Relaxed point defects in WFeIr2 (Cmcm)

Each is one defect in a periodic cell, named by the atoms that it adds and removes. Nearby atoms may have rearranged, and its site needn't be the most stable one. Unless it was free, the lattice is the bulk crystal's, which may come from another functional.

One Fe vacancy (Fe15Ir32W16, net moment 2.1 μB), relaxed in r2SCAN:
63
Lattice="5.4548 0 8.6179 -5.4548 0 8.6179 -5.4548 -9.4303 0" pbc="T T T"
Fe -5.455 -7.86 3.233
W -2.731 -7.837 3.229
Ir -4.069 -5.561 3.234
Ir -1.386 -5.549 3.239
Fe -2.724 -3.148 3.233
W 0 -3.127 3.241
Ir -1.342 -0.837 3.226
Ir 1.342 -0.837 3.226
Fe 0 -1.57 5.346
Ir -6.795 -8.588 5.386
Ir -4.115 -8.588 5.386
W -5.455 -6.309 5.384
Fe -2.727 -6.282 5.386
Ir -4.072 -3.865 5.364
Ir -1.382 -3.865 5.408
W -2.727 -1.584 5.386
Fe 0 -7.86 7.539
W -8.186 -7.837 7.543
W -2.723 -7.837 7.543
Ir -1.386 -5.561 7.538
Ir 1.386 -5.561 7.538
Ir -6.84 -5.549 7.534
Ir -4.069 -5.549 7.534
W -5.455 -3.127 7.531
Fe -2.731 -3.148 7.54
Fe 2.731 -3.148 7.54
Ir -1.324 -0.861 7.548
Ir 1.324 -0.861 7.548
Ir -4.113 -0.837 7.547
Ir 4.113 -0.837 7.547
Fe -5.455 -7.867 7.553
W 0 -3.071 7.59
Ir -9.57 -8.595 9.695
Ir -6.792 -8.599 9.695
Ir -4.117 -8.599 9.695
Ir -1.339 -8.595 9.695
Fe -8.173 -6.291 9.695
W -5.455 -6.298 9.695
Fe -2.737 -6.291 9.695
W 0 -6.313 9.695
Ir -6.842 -3.868 9.695
Ir -4.067 -3.868 9.695
Ir -1.389 -3.889 9.695
Ir 1.389 -3.889 9.695
Fe -5.455 -1.58 9.695
W -2.694 -1.586 9.695
W 2.694 -1.586 9.695
Fe -5.455 -7.867 11.837
W -2.723 -7.837 11.847
W 0 -3.071 11.8
Ir -1.324 -0.861 11.843
Ir 1.324 -0.861 11.843
Ir -1.386 -5.561 11.852
Ir -4.069 -5.549 11.856
Fe -2.731 -3.148 11.85
Ir -6.795 -8.588 14.004
Ir -4.115 -8.588 14.004
W -5.455 -6.309 14.006
Fe -2.727 -6.282 14.004
Ir -4.072 -3.865 14.026
Ir -1.382 -3.865 13.982
W -2.727 -1.584 14.004
Fe 0 -1.57 14.044
